Relaxed surfaces of Ti9Si12SSe2 (Imm2)

Miller indices refer to the conventional cell with roughly a = 10.6 Å, b = 3.5 Å, c = 38.7 Å. A slab's termination, or an adsorbate's site, needn't be the most stable one. Unless it was free, the lattice is the bulk crystal's, which may come from another functional.

A (314) slab (10 S, 20 Se, 120 Si and 90 Ti atoms), relaxed in r2SCAN with the first 93 atoms held:
240
Lattice="14.9299 0 0 -2.4889 19.9757 0 0 0 26.4792" pbc="T T F"
Si 0 3.033 11.048
Si 4.975 3.028 11.045
Si 9.954 3.027 11.048
Si -1.246 18.15 11.082
Si 8.71 18.149 11.084
Si 3.732 18.152 11.083
Ti 7.465 3.648 11.206
Ti 2.489 3.663 11.211
Ti 12.441 3.663 11.209
Ti 1.242 18.689 11.22
Ti 6.222 18.688 11.223
Ti 11.197 18.689 11.221
Ti 1.243 0.668 11.723
Ti 6.221 0.666 11.724
Ti 11.198 0.667 11.725
Ti 2.488 15.707 11.739
Ti 7.464 15.693 11.735
Ti 12.442 15.693 11.736
Si 3.732 1.204 11.861
Si 8.71 1.203 11.863
Si 13.686 1.208 11.863
Si -0.001 16.328 11.898
Si 4.977 16.328 11.9
Si 9.953 16.323 11.897
Ti 0 7.552 12.21
Ti 9.911 7.563 12.17
Ti 5.019 7.542 12.251
Se 2.491 8.44 12.441
S 7.465 8.388 12.426
Se 12.439 8.441 12.437
Si 6.217 13.441 12.436
Si 11.201 13.439 12.444
Si 1.244 13.467 12.447
Si 3.728 13.465 12.442
Si 8.709 13.455 12.444
Si -1.24 13.463 12.451
Si 1.248 5.282 12.916
Si 3.737 5.285 12.917
Si 6.221 5.257 12.905
Si 8.705 5.287 12.908
Si 11.193 5.284 12.907
Si 13.686 5.292 12.914
S 0 10.349 12.93
Se 4.974 10.296 12.913
Se 9.956 10.295 12.919
Ti 2.446 11.195 13.104
Ti 7.465 11.184 13.145
Ti 12.484 11.174 13.186
Si 2.487 2.408 13.455
Si 7.466 2.407 13.458
Si 12.442 2.413 13.458
Si 1.244 17.532 13.493
Si 6.222 17.529 13.494
Si 11.196 17.53 13.492
Ti 0.001 3.043 13.621
Ti 4.977 3.028 13.616
Ti 9.953 3.043 13.619
Ti -1.246 18.069 13.63
Ti 3.734 18.068 13.633
Ti 8.709 18.069 13.631
Ti 3.733 0.046 14.134
Ti 8.71 0.047 14.135
Ti 13.685 0.048 14.133
Ti 0 15.088 14.149
Ti 4.976 15.073 14.145
Ti 9.954 15.073 14.146
Si 1.244 0.584 14.271
Si 6.222 0.583 14.273
Si 11.198 0.588 14.273
Si 2.489 15.708 14.31
Si 7.465 15.703 14.307
Si 12.441 15.708 14.308
Ti 7.423 6.943 14.58
Ti 12.442 6.932 14.62
Ti 2.531 6.922 14.661
S 4.977 7.769 14.836
Se 9.951 7.821 14.847
Si 3.729 12.821 14.846
Se 0.003 7.82 14.851
Si -1.244 12.847 14.857
Si 1.24 12.845 14.852
Si 6.221 12.835 14.854
Si 8.713 12.819 14.854
Si 11.202 12.843 14.861
Si 3.733 4.637 15.315
Si 1.249 4.665 15.326
Si 6.217 4.667 15.318
Si 8.705 4.664 15.317
Si 11.198 4.672 15.324
Si 13.69 4.662 15.325
Se 2.486 9.676 15.323
Se 7.468 9.675 15.329
S 12.442 9.729 15.34
Se 2.478 9.609 7.454
Se 7.488 9.6 7.471
S 12.426 9.444 7.586
Ti -0.088 8.818 7.739
Si 1.294 14.745 7.733
Si 3.757 14.722 7.709
Si 6.23 14.729 7.718
Si -1.211 14.764 7.721
Si 8.71 14.776 7.711
Si 11.228 14.767 7.73
Ti 10.026 8.844 7.85
Ti 4.986 8.867 7.754
Si 13.682 6.49 8.035
Se -0.009 11.587 7.988
Se 9.966 11.605 7.969
Si 1.252 6.524 8.07
Si 3.741 6.539 8.054
Si 6.25 6.538 8.074
Si 8.722 6.531 8.054
Si 11.211 6.466 8.066
S 4.966 11.546 8.143
Ti 7.41 12.402 8.432
Ti 12.45 12.452 8.445
Si 2.552 3.726 8.491
Si 7.522 3.723 8.481
Si 12.505 3.722 8.489
Ti 2.535 12.354 8.5
Si 11.149 18.801 8.55
Si 1.194 18.8 8.55
Si 6.172 18.8 8.551
Ti 0.038 4.268 8.872
Ti 5.015 4.281 8.866
Ti 9.985 4.253 8.866
Ti -1.256 19.331 8.937
Ti 3.72 19.329 8.936
Ti 8.698 19.328 8.938
Si 2.534 16.926 9.149
Si 7.507 16.925 9.146
Si 12.488 16.924 9.145
Si 1.238 1.895 9.209
Si 6.212 1.894 9.21
Si 11.192 1.89 9.21
Ti 3.726 1.298 9.36
Ti 8.704 1.299 9.361
Ti 13.682 1.299 9.361
Ti 0.035 16.403 9.369
Ti 5.004 16.406 9.366
Ti 9.979 16.404 9.367
Ti 2.49 8.197 9.859
Ti 7.513 8.179 9.922
Ti 12.406 8.168 9.851
Si -1.236 14.091 10.046
Si 3.734 14.1 10.04
Si 8.702 14.078 10.027
S 9.952 9.04 10.145
Se 0.007 9.103 10.143
Si 1.257 14.088 10.056
Si 6.218 14.093 10.052
Si 11.202 14.095 10.057
Se 4.982 9.086 10.161
Si 1.243 5.923 10.474
Si 3.743 5.916 10.469
Si 6.225 5.915 10.475
Si 8.714 5.888 10.46
Si 11.19 5.903 10.473
Si 13.69 5.905 10.465
S 2.48 10.949 10.522
Se 7.475 10.901 10.513
Se 12.448 10.919 10.51
Ti 4.934 11.795 10.701
Ti 9.958 11.793 10.698
Ti 0.037 11.79 10.754
Ti -0.039 10.571 15.481
Ti 4.979 10.554 15.539
Ti 9.996 10.565 15.55
Si 0.004 1.856 15.846
Si 4.981 1.852 15.846
Si 9.956 1.859 15.848
Si -1.244 16.943 15.891
Si 3.733 16.939 15.893
Si 8.708 16.942 15.89
Ti 2.487 2.372 16.003
Ti 7.46 2.382 16
Ti 12.441 2.38 16
Ti 1.256 17.478 16.085
Ti 6.231 17.478 16.084
Ti 11.207 17.481 16.083
Ti 2.499 14.497 16.545
Ti 7.477 14.504 16.545
Ti 12.454 14.515 16.548
Ti -1.271 19.423 16.578
Ti 3.705 19.42 16.578
Ti 8.681 19.423 16.577
Si 3.69 0.046 16.664
Si 13.641 0.049 16.663
Si 8.664 0.051 16.663
Si 0.035 15.178 16.73
Si 5.01 15.172 16.727
Si 9.988 15.179 16.729
Ti 0.053 6.369 16.933
Ti 4.932 6.415 16.86
Ti 9.949 6.362 16.92
S 2.504 7.177 17.246
Si -1.242 12.207 17.332
Si 1.249 12.186 17.327
Si 3.739 12.196 17.338
Si 6.237 12.192 17.34
Si 8.724 12.228 17.341
Si 11.21 12.227 17.341
Se 7.465 7.171 17.385
Se 12.438 7.161 17.398
Ti 12.384 9.898 17.603
Si 6.226 4.042 17.748
Ti 2.487 9.882 17.694
Ti 7.544 9.918 17.704
Si 1.26 4.038 17.76
Si 3.736 4.043 17.793
Si 8.709 4.027 17.801
Si 11.208 4.026 17.754
Si 13.693 4.023 17.802
S 9.967 9.201 17.82
Se -0.007 9.119 17.964
Se 4.984 9.115 17.973
Ti 0.013 1.709 18.316
Ti 4.989 1.717 18.314
Ti 9.964 1.709 18.318
Ti -1.246 16.872 18.405
Ti 3.729 16.867 18.405
Ti 8.706 16.871 18.404
Si 2.51 1.191 18.509
Si 7.483 1.193 18.509
Si 12.461 1.194 18.509
Si 1.241 16.272 18.595
Si 6.217 16.271 18.591
Si 11.195 16.277 18.595
Ti 0.047 13.919 18.838
Ti 5.021 13.919 18.839
Ti 9.999 13.933 18.847
Ti 1.234 18.806 18.816
Ti 6.21 18.806 18.813
Ti 11.187 18.809 18.816
Si 2.56 14.426 19.237
Si 7.535 14.427 19.238
Si 12.516 14.432 19.238
Si -1.317 19.341 19.232
Si 3.66 19.339 19.231
Si 8.636 19.34 19.231

A (312) slab (10 S, 20 Se, 120 Si and 90 Ti atoms), relaxed in r2SCAN with the first 96 atoms held:
240
Lattice="14.9299 0 0 -4.9769 19.5052 0 0 0 28.0444" pbc="T T F"
Ti 3.733 0.523 11.682
Ti 8.71 0.525 11.683
Ti 13.685 0.525 11.681
Se 2.486 10.227 11.673
Se 7.468 10.226 11.678
S -2.488 10.281 11.683
Si 1.244 1.074 11.752
Si 6.222 1.074 11.753
Si 11.198 1.078 11.753
Ti -0.042 11.142 11.751
Ti 4.977 11.136 11.793
Ti 9.996 11.131 11.834
Si 3.733 5.225 12.287
Si -1.24 5.251 12.294
Si 1.249 5.254 12.295
Si 6.217 5.255 12.286
Si 8.705 5.252 12.286
Si 11.198 5.261 12.291
Ti -2.488 15.134 12.307
Ti 2.488 15.119 12.304
Ti 7.466 15.119 12.305
Si 0.001 15.769 12.389
Si 4.977 15.764 12.388
Si 9.953 15.77 12.388
Si -0.001 2.466 13.185
Si 4.978 2.465 13.187
Si 9.954 2.471 13.187
Ti 2.489 3.101 13.268
Ti 7.465 3.117 13.269
Ti 12.443 3.117 13.271
Si -1.248 12.995 13.282
Si 1.24 12.971 13.279
Si 3.733 12.986 13.285
Si 6.225 12.97 13.287
Si 8.714 12.994 13.29
Si 11.198 12.998 13.286
Ti 4.935 7.105 13.74
Ti 0.043 7.094 13.824
Ti 9.954 7.099 13.782
Si -3.732 17.161 13.822
Si 1.246 17.159 13.823
Si 6.22 17.159 13.821
S 2.489 7.956 13.892
Se 7.463 8.009 13.897
Se 12.444 8.008 13.901
Ti -1.242 17.711 13.894
Ti 3.733 17.711 13.893
Ti 8.708 17.711 13.891
Ti 1.245 0.206 14.15
Ti 11.197 0.207 14.149
Se -0.002 9.909 14.141
Se 4.98 9.909 14.146
Ti 6.222 0.207 14.151
Si 3.734 0.756 14.221
Si 8.71 0.761 14.221
Si 13.686 0.757 14.22
S 9.954 9.964 14.151
Ti -2.53 10.824 14.219
Ti 2.489 10.819 14.261
Ti 7.508 10.814 14.302
Si -1.239 4.937 14.763
Si 1.245 4.908 14.755
Si 3.729 4.938 14.754
Si 6.217 4.935 14.754
Si 8.71 4.943 14.759
Si 11.202 4.934 14.762
Ti 0 14.801 14.772
Ti 4.978 14.801 14.773
Ti 9.954 14.817 14.775
Si 2.489 15.447 14.856
Si -2.487 15.452 14.857
Si 7.465 15.452 14.856
Si 2.49 2.148 15.655
Si 12.441 2.148 15.653
Si 7.466 2.154 15.655
Ti 0.001 2.784 15.736
Ti 4.977 2.799 15.737
Ti 9.955 2.799 15.739
Si -1.248 12.653 15.747
Si 11.194 12.678 15.75
Si 1.245 12.668 15.753
Si 3.737 12.652 15.755
Si 6.226 12.677 15.758
Si 8.71 12.681 15.754
Ti 2.447 6.787 16.208
Ti 7.466 6.782 16.25
Ti 12.485 6.777 16.292
Si -1.242 16.841 16.291
Si 3.732 16.842 16.289
Si 8.71 16.844 16.29
S 0.001 7.639 16.36
Se 4.975 7.692 16.365
Se 9.956 7.691 16.369
Ti -3.73 17.393 16.362
Ti 1.245 17.394 16.361
Ti 6.22 17.394 16.359
Si 0.102 2.76 7.878
Si 10.101 2.783 7.887
Si 0.055 5.073 7.969
Si 10.019 5.105 7.965
Si 5.059 3.231 8.127
Ti 2.476 3.747 8.473
Ti 7.589 3.71 8.459
Ti 12.523 3.768 8.465
Si 3.516 13.733 8.54
Si 6.431 13.738 8.532
Se 12.452 8.574 8.716
Si -3.815 17.788 8.747
Si 1.166 17.775 8.72
Si 6.139 17.763 8.721
Se 2.527 8.59 8.781
S 7.448 8.532 8.937
Si 3.75 1.439 9.004
Se 4.981 10.699 9.032
Se 9.965 10.685 9.021
Si 13.644 1.342 9.07
Si 8.67 1.355 9.058
Ti 9.885 7.838 9.123
Ti 0.031 7.874 9.145
Ti 8.675 18.331 9.085
Ti -1.262 18.39 9.101
Ti 3.712 18.358 9.089
Ti 1.261 0.813 9.236
S -0.008 10.662 9.175
Ti 6.215 0.833 9.252
Ti 11.193 0.782 9.254
Ti 5.048 7.861 9.253
Ti 2.464 11.422 9.487
Ti 7.45 11.426 9.497
Ti -2.423 11.245 9.625
Si 2.493 16.039 9.578
Si 7.478 16.012 9.588
Si 3.784 5.607 9.734
Si 6.212 5.556 9.72
Si -2.474 16.076 9.675
Si 8.611 5.632 9.88
Si 11.281 5.649 9.905
Si -1.259 5.674 9.894
Si 1.379 5.675 9.902
Ti 4.969 15.451 9.853
Ti 0.011 15.576 9.91
Ti 9.966 15.567 9.92
Si 2.522 2.714 10.698
Si 7.503 2.726 10.708
Si 12.481 2.717 10.686
Ti 9.97 3.442 10.694
Ti 0.017 3.46 10.683
Si 8.746 13.323 10.736
Si 11.206 13.328 10.706
Si -1.246 13.351 10.665
Ti 4.989 3.401 10.81
Si 1.212 13.342 10.758
Si 3.719 13.285 10.852
Si 6.219 13.299 10.86
Ti 7.424 7.437 11.343
Ti 12.444 7.475 11.343
Ti 2.542 7.448 11.411
Si -1.31 17.434 11.38
Si 3.66 17.395 11.356
Si 8.636 17.419 11.369
Ti -3.778 18.032 11.397
Ti 1.199 18.032 11.396
Ti 6.166 18.012 11.379
S 4.972 8.329 11.505
Se 0.01 8.381 11.515
Se 9.961 8.394 11.496
S 7.491 9.612 16.512
Se 12.448 9.565 16.548
Se 2.492 9.561 16.599
Ti -1.292 19.385 16.637
Ti 3.673 19.383 16.637
Ti 8.659 19.402 16.643
Si 1.176 0.501 16.677
Si 6.135 0.515 16.685
Si 11.111 0.519 16.689
Ti 0.012 10.456 16.724
Ti 5.006 10.483 16.73
Ti 9.941 10.486 16.675
Si 3.711 4.598 17.224
Si 6.226 4.594 17.19
Si 8.714 4.599 17.197
Ti -2.479 14.497 17.244
Ti 2.494 14.507 17.237
Ti 7.466 14.529 17.239
Si 1.228 4.587 17.334
Si 11.218 4.587 17.252
Si 13.7 4.558 17.306
Si 0.03 15.217 17.338
Si 9.983 15.202 17.344
Si 5.001 15.198 17.359
Ti 7.472 2.36 18.136
Ti 2.517 2.416 18.177
Ti 12.419 2.39 18.187
Si -1.249 12.323 18.196
Si 1.243 12.34 18.19
Si 3.746 12.362 18.209
Si 6.25 12.348 18.283
Si 8.714 12.346 18.291
Si 11.199 12.315 18.302
Si 0.003 1.857 18.38
Ti -0.025 6.652 18.416
Si 5.009 1.971 18.508
Si 9.96 1.959 18.518
Ti 4.999 6.412 18.579
Ti 9.999 6.44 18.601
Ti 7.424 10.041 18.774
Ti -1.255 17.124 18.783
Ti 3.708 17.071 18.808
Ti 8.669 17.092 18.789
S 12.52 7.254 18.853
Ti 1.211 19.052 18.949
Ti 6.178 19.062 18.943
Se 2.479 7.212 18.997
Se 7.472 7.311 18.962
Ti -2.411 10.075 18.98
Si -3.795 16.592 19.016
Ti -3.75 19.101 18.969
S 5.071 9.432 19.091
Ti 2.575 10.224 19.063
Si 1.222 16.481 19.057
Si 6.198 16.511 19.053
Se 0.074 9.237 19.194
Si 8.634 0.122 19.285
Si 13.59 0.134 19.286
Si 3.669 0.166 19.296
Se 9.966 9.328 19.259
Si 3.803 4.153 19.618
Si 6.254 4.216 19.554
Si 8.729 4.169 19.56
Si 11.197 4.179 19.641
Ti -0.04 14.169 19.565
Ti 4.99 14.155 19.637
Ti 10.001 14.233 19.615
Si 2.52 14.625 19.926
Si 7.535 14.802 19.942
Si -2.411 15.007 19.921
Si -1.138 11.738 20.583
Si 3.741 12.045 20.61
Si 1.261 12.248 20.616
Si -3.152 12.893 20.838

A (312) slab (10 S, 20 Se, 120 Si and 90 Ti atoms), relaxed in r2SCAN with the first 74 atoms held:
240
Lattice="14.9299 0 0 -4.9769 19.5052 0 0 0 26.2443" pbc="T T F"
Ti -2.446 11.449 10.935
Si 6.221 5.543 11.388
Si -1.244 5.578 11.392
Si 1.248 5.569 11.395
Si 3.737 5.572 11.396
Si 8.705 5.573 11.387
Si 11.193 5.57 11.387
Ti 4.976 15.436 11.405
Ti 9.954 15.436 11.406
Ti 0 15.451 11.408
Si -2.489 16.087 11.489
Si 2.489 16.087 11.49
Si 7.465 16.081 11.489
Si 2.487 2.783 12.286
Si 7.466 2.783 12.288
Si 12.442 2.789 12.288
Ti 0.001 3.434 12.372
Ti 4.977 3.419 12.369
Ti 9.953 3.434 12.37
Si -1.244 13.316 12.387
Si 1.24 13.313 12.383
Si 3.729 13.288 12.38
Si 6.221 13.303 12.386
Si 8.713 13.287 12.388
Si 11.202 13.312 12.391
Ti 7.423 7.422 12.841
Ti 2.531 7.411 12.925
Ti 12.442 7.417 12.883
Si -1.244 17.479 12.923
Si 3.734 17.476 12.924
Si 8.708 17.477 12.922
Se 0.003 8.326 13.002
S 4.977 8.273 12.993
Se 9.951 8.326 12.998
Ti -3.734 18.028 12.992
Ti 1.246 18.028 12.995
Ti 6.221 18.029 12.994
Se 2.486 10.227 13.242
Se 7.468 10.226 13.247
Ti 3.733 0.523 13.251
Ti 8.71 0.525 13.252
Ti 13.685 0.525 13.25
Si 1.244 1.074 13.321
Si 6.222 1.074 13.322
Si 11.198 1.078 13.322
S -2.488 10.281 13.251
Ti -0.042 11.142 13.32
Ti 4.977 11.136 13.361
Ti 9.996 11.131 13.403
Si 3.733 5.225 13.856
Si -1.24 5.251 13.863
Si 1.249 5.254 13.864
Si 6.217 5.255 13.855
Si 8.705 5.252 13.855
Si 11.198 5.261 13.86
Ti -2.488 15.134 13.876
Ti 2.488 15.119 13.873
Ti 7.466 15.119 13.874
Si 0.001 15.769 13.958
Si 4.977 15.764 13.957
Si 9.953 15.77 13.957
Si -0.001 2.466 14.754
Si 4.978 2.465 14.756
Si 9.954 2.471 14.756
Ti 2.489 3.101 14.837
Ti 7.465 3.117 14.838
Ti 12.443 3.117 14.84
Si 1.24 12.971 14.848
Si -1.248 12.995 14.851
Si 3.733 12.986 14.854
Si 6.225 12.97 14.856
Si 8.714 12.994 14.859
Si 11.198 12.998 14.855
Ti 4.935 7.105 15.309
Si 2.575 3.445 7.24
Si 7.549 3.442 7.238
Si 12.529 3.439 7.239
Si -1.21 13.99 7.544
Si 1.259 13.957 7.528
Si 3.735 13.985 7.529
Si 6.218 13.995 7.522
Si 8.731 14.007 7.536
Si 11.219 13.986 7.532
Ti 0.058 4.009 7.58
Ti 5.033 4.008 7.581
Ti 10.01 3.994 7.574
Si -1.305 18.087 7.847
Si 3.673 18.088 7.848
Si 8.649 18.087 7.847
Se -0.001 8.894 7.891
Se 4.995 8.886 7.907
Si 1.254 1.695 8.105
Si 6.23 1.692 8.105
Si 11.209 1.689 8.107
S 9.948 8.821 8.058
Se -2.487 10.891 8.195
Se 7.474 10.9 8.17
Ti -3.75 18.653 8.182
Ti 1.226 18.651 8.181
Ti 6.203 18.65 8.183
Ti 12.373 8.145 8.289
Ti 2.5 8.182 8.299
S 2.479 10.879 8.343
Ti 3.743 1.129 8.366
Ti 8.721 1.129 8.368
Ti 13.699 1.129 8.369
Ti 7.532 8.173 8.391
Ti 4.922 11.765 8.529
Ti 9.961 11.79 8.538
Ti 0.045 11.728 8.605
Si 0.023 16.276 8.643
Si 4.997 16.275 8.64
Si 9.977 16.276 8.639
Si -1.241 5.907 8.86
Si 1.26 5.92 8.862
Si 3.747 5.912 8.87
Si 6.242 5.911 8.868
Si 8.716 5.873 8.861
Si 11.206 5.889 8.866
Ti -2.475 15.829 8.969
Ti 2.497 15.835 8.966
Ti 7.473 15.829 8.967
Si 0.045 3.017 9.822
Si 5.018 3.013 9.82
Si 9.998 3.012 9.822
Ti 2.507 3.71 9.918
Ti 7.482 3.693 9.916
Ti 12.46 3.704 9.919
Si -1.238 13.635 9.938
Si 1.241 13.64 9.924
Si 3.724 13.637 9.931
Si 6.21 13.615 9.913
Si 8.708 13.633 9.933
Si 11.201 13.625 9.929
Ti 9.924 7.743 10.449
Si -3.819 17.704 10.446
Si 1.16 17.707 10.447
Si 6.135 17.702 10.447
Ti 5.018 7.742 10.513
Ti 0.003 7.756 10.453
Ti -1.296 18.342 10.497
Ti 3.682 18.341 10.5
Ti 8.656 18.343 10.498
S 7.461 8.622 10.642
Se 12.452 8.694 10.639
Ti 1.268 0.805 10.746
Ti 6.246 0.805 10.747
Ti 11.223 0.803 10.748
Se 2.492 8.671 10.655
Se 4.985 10.527 10.779
Se 9.959 10.546 10.786
S -0.005 10.582 10.785
Si 3.741 1.369 10.87
Si 8.72 1.368 10.872
Si 13.695 1.372 10.872
Ti 2.446 11.442 10.858
Ti 7.468 11.437 10.859
Ti 0.042 7.111 15.386
Ti 9.951 7.115 15.385
Si -3.722 17.184 15.373
Si 1.255 17.181 15.374
Si 6.23 17.183 15.372
S 2.5 7.972 15.459
Se 7.464 8.007 15.458
Se 12.438 8.025 15.466
Ti -1.217 17.747 15.499
Ti 3.758 17.748 15.497
Ti 8.734 17.749 15.496
Se 0.002 9.882 15.589
Se 4.973 9.86 15.606
S 9.965 9.932 15.603
Ti 1.194 0.21 15.746
Ti 6.17 0.209 15.747
Ti 11.146 0.212 15.745
Ti -2.521 10.811 15.731
Si 3.649 0.846 15.799
Si 13.6 0.85 15.798
Si 8.625 0.85 15.798
Ti 2.495 10.797 15.791
Ti 7.506 10.81 15.797
Si -1.238 4.924 16.324
Si 1.246 4.905 16.309
Si 3.724 4.927 16.32
Si 6.215 4.921 16.305
Si 8.707 4.927 16.323
Si 11.206 4.929 16.319
Ti 0.019 14.842 16.327
Ti 4.996 14.849 16.326
Ti 9.973 14.859 16.328
Si -2.442 15.541 16.424
Si 2.533 15.535 16.422
Si 7.51 15.541 16.423
Ti 0.015 2.717 17.279
Ti 4.985 2.725 17.274
Ti 9.968 2.723 17.279
Si -1.231 12.63 17.374
Si 1.256 12.642 17.382
Si 3.757 12.636 17.385
Si 6.24 12.673 17.381
Si 8.729 12.67 17.382
Si 11.204 12.653 17.375
Si 2.513 2.278 17.604
Si 7.489 2.276 17.603
Si 12.469 2.279 17.606
Ti 2.446 6.827 17.639
Ti 7.462 6.763 17.707
Ti 12.5 6.786 17.716
S 0.016 7.673 17.901
Ti 0.005 10.37 17.945
Ti 9.903 10.379 17.853
Ti -3.717 17.425 17.878
Ti 1.257 17.423 17.878
Ti 6.234 17.425 17.876
Ti 5.061 10.408 17.955
Se 4.981 7.662 18.05
Se 9.952 7.653 18.074
Si -1.232 16.859 18.141
Si 3.743 16.859 18.136
Si 8.722 16.865 18.138
Ti -1.259 19.405 18.063
Ti 3.717 19.406 18.062
Ti 8.693 19.41 18.063
S 7.485 9.729 18.186
Se 12.437 9.669 18.338
Si 1.187 0.466 18.397
Si 6.163 0.465 18.398
Si 11.139 0.466 18.396
Se 2.503 9.658 18.353
Si 11.236 4.548 18.713
Si 1.264 4.582 18.707
Si 3.733 4.577 18.713
Si 6.232 4.555 18.704
Si 8.722 4.556 18.718
Si 13.718 4.579 18.723
Ti -2.428 14.544 18.664
Ti 2.548 14.544 18.664
Ti 7.525 14.559 18.671
Si 0.088 15.107 19.005
Si 5.064 15.111 19.006
Si 10.044 15.115 19.006
